Relaxed structures: P21/c HfO2(11-1) on P-421m BaS3(100)

2 cells of HfO2(11-1) on 3 of BaS3(100), with [101] along [010]; the film is strained by +2.7% and −4.2% in the plane and +0.9% along its normal. The learned potential PET-MAD placed the film on the substrate, for up to three pairs of terminations. DFT then relaxed up to 6 Å on each side of the interface, with the rest of the substrate held and the rest of the film rigid, and the same atoms of each slab alone.

The interface (18 Ba, 48 Hf, 96 O and 54 S atoms), relaxed in r2SCAN+rVV10:
216
Lattice="0 6.8689 0 -12.4914 0 0 0 0 53.76" pbc="T T F"
S -10.356 1.434 7.252
S -6.192 1.434 7.252
S -2.028 1.434 7.252
S -9.236 0.137 8.388
S -5.072 0.137 8.388
S -0.908 0.137 8.388
Ba -8.347 3.363 8.723
Ba -4.184 3.363 8.723
Ba -0.02 3.363 8.723
S -10.354 5.71 9.639
S -6.19 5.71 9.639
S -2.027 5.71 9.639
S -10.504 2.168 10.794
S -6.34 2.168 10.794
S -2.176 2.168 10.794
S -11.635 3.409 12.021
S -7.471 3.409 12.021
S -3.308 3.409 12.021
Ba -8.355 6.821 11.953
Ba -4.191 6.821 11.953
Ba -0.027 6.821 11.953
S -10.505 4.665 13.214
S -6.341 4.665 13.214
S -2.177 4.665 13.214
S -10.314 1.231 14.187
S -6.15 1.231 14.187
S -1.986 1.231 14.187
S -9.191 0 15.417
S -5.028 0 15.417
S -0.864 0 15.417
Ba -8.328 3.434 15.417
Ba -4.164 3.434 15.417
Ba 0 3.434 15.417
S -10.314 5.638 16.648
S -6.15 5.638 16.648
S -1.986 5.638 16.648
S -10.505 2.204 17.621
S -6.341 2.204 17.621
S -2.177 2.204 17.621
Ba -8.328 0 18.852
Ba -4.164 0 18.852
Ba 0 0 18.852
S -11.628 3.434 18.852
S -7.464 3.434 18.852
S -3.3 3.434 18.852
S -10.505 4.665 20.083
S -6.341 4.665 20.083
S -2.177 4.665 20.083
S -10.314 1.231 21.055
S -6.15 1.231 21.055
S -1.986 1.231 21.055
S -0.786 0.006 22.2
Ba -12.471 3.429 22.259
Ba -8.341 3.374 22.304
Ba -4.175 3.479 22.266
S -9.185 6.866 22.297
S -5.065 0 22.36
S -1.923 5.692 23.443
S -10.326 5.639 23.548
S -6.155 5.596 23.605
S -2.246 2.2 24.362
S -6.553 1.964 24.675
S -10.402 2.185 24.695
S -11.871 3.41 25.505
S -3.393 3.471 25.511
Ba -0.176 0.215 25.602
Ba -8.303 6.221 25.99
Ba -4.179 0.449 26.125
S -7.319 3.14 26.197
S -2.313 4.993 26.433
S -11.1 4.701 26.903
S -5.83 4.406 26.975
O -2.131 0.71 28.055
O -8.477 4.282 28.29
O -7.659 0.318 28.535
O -10.722 2.181 28.664
O -4.482 6.007 28.697
O -1.372 3.693 28.766
Hf -2.347 5.687 29.034
O -4.329 2.021 29.055
Hf -8.648 2.444 29.091
O -0.348 5.977 29.218
Hf -11.968 3.921 29.329
Hf -5.809 0.585 29.472
O -6.674 2.514 29.494
Hf -5.206 3.958 29.478
O -10.518 5.469 29.496
Hf -2.332 2.045 29.561
Hf -11.375 0.464 29.716
Hf -8.547 5.616 29.773
O -0.239 1.925 30.198
O -6.471 5.423 30.219
O -3.326 4.166 30.254
O -9.397 0.746 30.398
O -2.609 0.178 30.607
O -8.913 3.62 30.699
O -5.952 0.714 31.425
O -12.222 4.159 31.359
O -5.392 3.582 31.73
O -11.618 0.157 31.755
O -2.178 2.364 31.837
O -8.38 5.781 31.946
Hf -0.08 2.201 32.286
Hf -6.284 5.588 32.333
O -10.589 2.359 32.529
Hf -3.45 3.871 32.517
O -4.32 5.801 32.515
Hf -2.845 0.333 32.631
Hf -9.661 0.453 32.569
Hf -9.108 3.758 32.705
O -1.95 5.258 32.664
O -8.189 1.838 32.752
Hf -12.488 5.458 32.937
Hf -6.229 2.061 32.965
O -4.137 1.842 33.334
O -10.398 5.277 33.343
O -0.92 0.623 33.459
O -7.147 4.05 33.504
O -6.456 0.067 33.859
O -0.21 3.501 33.859
O -10.033 0.598 34.554
O -3.788 4.032 34.554
O -3.089 0.047 34.918
O -9.334 3.481 34.918
O -6.093 2.271 35.08
O -12.338 5.705 35.08
Hf -3.998 2.073 35.467
Hf -10.243 5.508 35.467
O -2.029 2.28 35.645
O -8.274 5.714 35.645
Hf -1.158 0.349 35.723
Hf -7.404 3.783 35.723
Hf -6.786 0.228 35.854
O -12.161 1.731 35.935
Hf -0.54 3.663 35.854
O -5.916 5.166 35.935
Hf -10.192 1.94 36.11
Hf -3.946 5.374 36.11
O -8.097 1.744 36.495
O -1.852 5.178 36.495
O -4.859 0.533 36.659
O -11.104 3.968 36.659
O -4.155 3.415 37.024
O -10.4 6.849 37.024
O -1.486 0.511 37.719
O -7.732 3.946 37.719
O -0.788 3.394 38.083
O -7.033 6.829 38.083
O -10.037 2.184 38.245
O -3.792 5.619 38.245
Hf -7.942 1.986 38.632
Hf -1.697 5.421 38.632
O -5.973 2.193 38.81
O -12.219 5.627 38.81
Hf -5.103 0.262 38.889
Hf -11.349 3.696 38.889
Hf -10.731 0.142 39.019
Hf -4.485 3.576 39.019
O -3.615 1.645 39.1
O -9.86 5.079 39.1
Hf -1.645 1.853 39.275
Hf -7.891 5.288 39.275
O -12.042 1.657 39.66
O -5.796 5.092 39.66
O -8.803 0.446 39.824
O -2.558 3.881 39.824
O -8.099 3.328 40.189
O -1.854 6.762 40.189
O -5.431 0.424 40.884
O -11.677 3.859 40.884
O -4.732 3.307 41.248
O -10.978 6.742 41.248
O -1.492 2.084 41.398
O -7.737 5.518 41.398
Hf -11.897 1.888 41.791
Hf -5.652 5.322 41.791
Hf -9.027 0.159 42.069
O -9.95 2.088 42.083
Hf -2.781 3.593 42.069
O -3.704 5.522 42.083
Hf -2.219 0.058 42.199
O -7.555 1.577 42.188
Hf -8.465 3.493 42.199
O -1.309 5.011 42.188
Hf -5.577 1.754 42.437
Hf -11.822 5.189 42.437
O -3.491 1.584 42.85
O -9.737 5.018 42.85
O -0.263 0.34 43.007
O -6.509 3.774 43.007
O -12.209 3.227 43.354
O -5.964 6.662 43.354
O -9.119 0.272 44.093
O -2.873 3.707 44.093
O -8.634 3.236 44.379
O -2.388 6.67 44.379
O -5.38 1.97 44.541
O -11.626 5.404 44.541
Hf -6.741 3.432 45.102
Hf -0.495 6.867 45.102
O -11.497 1.421 45.239
Hf -3.322 1.809 45.163
O -5.251 4.855 45.239
Hf -9.568 5.244 45.163
Hf -12.363 3.376 45.331
Hf -6.117 6.811 45.331
Hf -9.498 1.541 45.619
Hf -3.252 4.976 45.619
O -1.336 1.862 45.689
O -7.582 5.297 45.689
O -4.251 0.142 46.111
O -7.388 1.619 46.06
O -10.496 3.576 46.111
O -1.143 5.054 46.06
O -3.562 3.238 46.518
O -9.807 6.673 46.518

The strained slab of P21/c HfO2(11-1) alone (48 Hf and 96 O atoms), relaxed in r2SCAN+rVV10:
144
Lattice="0 6.8689 0 -12.4914 0 0 0 0 32" pbc="T T F"
O -2.075 0.689 6.858
O -8.322 4.124 6.858
O -7.631 0.346 7.261
O -10.732 2.308 7.316
O -1.385 3.78 7.261
O -4.486 5.742 7.316
O -4.288 2.055 7.723
O -10.534 5.49 7.722
Hf -8.624 2.375 7.75
Hf -2.378 5.81 7.751
Hf -5.763 0.548 8.043
Hf -12.008 3.982 8.043
O -6.623 2.502 8.122
O -0.377 5.936 8.124
Hf -2.299 2.104 8.213
Hf -8.545 5.539 8.213
Hf -11.38 0.487 8.274
Hf -5.135 3.921 8.273
O -0.239 1.965 8.833
O -6.485 5.399 8.833
O -9.483 0.701 8.997
O -3.237 4.136 8.998
O -2.73 0.205 9.288
O -8.976 3.64 9.288
O -5.921 0.706 10.02
O -12.167 4.14 10.02
O -11.616 0.15 10.359
O -5.37 3.584 10.359
O -2.142 2.341 10.524
O -8.388 5.775 10.524
Hf -0.056 2.173 10.937
Hf -6.302 5.607 10.937
Hf -9.656 0.434 11.172
O -10.571 2.351 11.174
Hf -3.411 3.868 11.172
O -4.326 5.786 11.174
Hf -2.853 0.329 11.307
O -8.176 1.831 11.309
Hf -9.099 3.764 11.307
O -1.93 5.266 11.309
Hf -6.226 2.04 11.582
Hf -12.472 5.475 11.582
O -4.139 1.844 11.972
O -10.384 5.278 11.972
O -0.895 0.608 12.111
O -7.141 4.042 12.11
O -6.444 0.068 12.489
O -0.198 3.502 12.489
O -10.022 0.599 13.185
O -3.776 4.033 13.185
O -3.077 0.048 13.549
O -9.323 3.482 13.549
O -6.081 2.272 13.711
O -12.327 5.707 13.711
Hf -3.986 2.074 14.097
Hf -10.232 5.509 14.097
O -2.017 2.281 14.276
O -8.263 5.715 14.276
Hf -1.147 0.35 14.354
Hf -7.393 3.784 14.354
Hf -6.774 0.229 14.485
Hf -0.529 3.664 14.485
O -12.15 1.732 14.566
O -5.904 5.167 14.566
Hf -10.18 1.941 14.741
Hf -3.935 5.375 14.741
O -8.086 1.745 15.126
O -1.84 5.179 15.126
O -4.847 0.534 15.29
O -11.093 3.969 15.29
O -4.143 3.416 15.655
O -10.389 6.85 15.655
O -1.475 0.512 16.35
O -7.721 3.947 16.35
O -0.776 3.395 16.714
O -7.022 6.83 16.714
O -10.026 2.185 16.876
O -3.78 5.62 16.876
Hf -7.931 1.987 17.262
Hf -1.685 5.422 17.262
O -5.962 2.194 17.441
O -12.208 5.628 17.441
Hf -5.092 0.263 17.519
Hf -11.337 3.697 17.519
Hf -10.719 0.143 17.65
Hf -4.473 3.577 17.65
O -3.603 1.646 17.731
O -9.849 5.08 17.731
Hf -1.633 1.854 17.906
Hf -7.879 5.289 17.906
O -12.03 1.658 18.291
O -5.785 5.093 18.291
O -8.792 0.448 18.455
O -2.546 3.882 18.455
O -8.088 3.329 18.82
O -1.842 6.763 18.82
O -5.42 0.425 19.515
O -11.665 3.86 19.515
O -4.721 3.308 19.879
O -10.967 6.743 19.879
O -1.48 2.085 20.029
O -7.726 5.519 20.029
Hf -11.886 1.889 20.421
Hf -5.64 5.323 20.421
Hf -9.016 0.16 20.7
O -9.938 2.089 20.714
Hf -2.77 3.594 20.7
O -3.693 5.523 20.714
Hf -2.208 0.059 20.83
O -7.543 1.578 20.819
Hf -8.454 3.494 20.83
O -1.297 5.012 20.819
Hf -5.565 1.755 21.068
Hf -11.811 5.19 21.068
O -3.48 1.585 21.481
O -9.725 5.019 21.481
O -0.252 0.341 21.637
O -6.497 3.775 21.637
O -12.198 3.228 21.985
O -5.952 6.663 21.985
O -9.107 0.274 22.724
O -2.862 3.708 22.724
O -8.622 3.237 23.009
O -2.377 6.671 23.009
O -5.368 1.971 23.172
O -11.614 5.405 23.172
Hf -6.729 3.433 23.733
Hf -0.483 6.868 23.733
Hf -3.311 1.81 23.793
Hf -9.556 5.245 23.793
O -11.485 1.422 23.869
O -5.24 4.856 23.869
Hf -12.351 3.377 23.962
Hf -6.105 6.812 23.962
Hf -9.487 1.542 24.25
Hf -3.241 4.977 24.25
O -1.325 1.863 24.32
O -7.57 5.298 24.32
O -4.239 0.143 24.742
O -7.377 1.62 24.69
O -10.485 3.577 24.742
O -1.131 5.055 24.69
O -3.55 3.239 25.148
O -9.796 6.674 25.148
